Relaxed surfaces of InNMg2S4Zn2 (Pca21)

Miller indices refer to the conventional cell with roughly a = 6.6 Å, b = 19.4 Å, c = 6.2 Å. A slab's termination, or an adsorbate's site, needn't be the most stable one. Unless it was free, the lattice is the bulk crystal's, which may come from another functional.

A (010) slab (4 In, 8 Mg, 4 N, 16 S and 8 Zn atoms), relaxed in r2SCAN:
40
Lattice="6.1626 0 0 0 6.5883 0 0 0 31.9271" pbc="T T F"
S 2.105 3.746 7.055
S 5.186 6.136 7.055
Zn 0.007 4.219 7.645
Zn 3.089 5.663 7.645
Mg 5.859 0.535 9.154
Mg 2.778 2.759 9.154
S 2.135 0.423 9.255
S 5.216 2.871 9.255
S 2.068 3.843 11.238
S 5.149 6.039 11.238
Zn 5.91 3.849 11.26
Zn 2.828 6.034 11.26
S 2.155 0.503 13.238
S 5.236 2.791 13.238
Mg 5.83 0.367 13.382
Mg 2.749 2.927 13.382
N 2.227 3.874 15.135
N 5.308 6.009 15.135
In 0.041 4.023 15.28
In 3.122 5.859 15.28
In 0.041 0.729 16.647
In 3.122 2.565 16.647
N 2.227 0.58 16.792
N 5.308 2.714 16.792
Mg 5.83 3.661 18.545
Mg 2.749 6.221 18.545
S 2.155 3.797 18.689
S 5.236 6.085 18.689
S 2.068 0.549 20.689
Zn 5.91 0.554 20.667
Zn 2.828 2.74 20.667
S 5.149 2.745 20.689
S 2.135 3.717 22.672
S 5.216 6.165 22.672
Mg 5.859 3.829 22.773
Mg 2.778 6.053 22.773
Zn 0.007 0.925 24.283
Zn 3.089 2.369 24.283
S 2.105 0.452 24.872
S 5.186 2.842 24.872
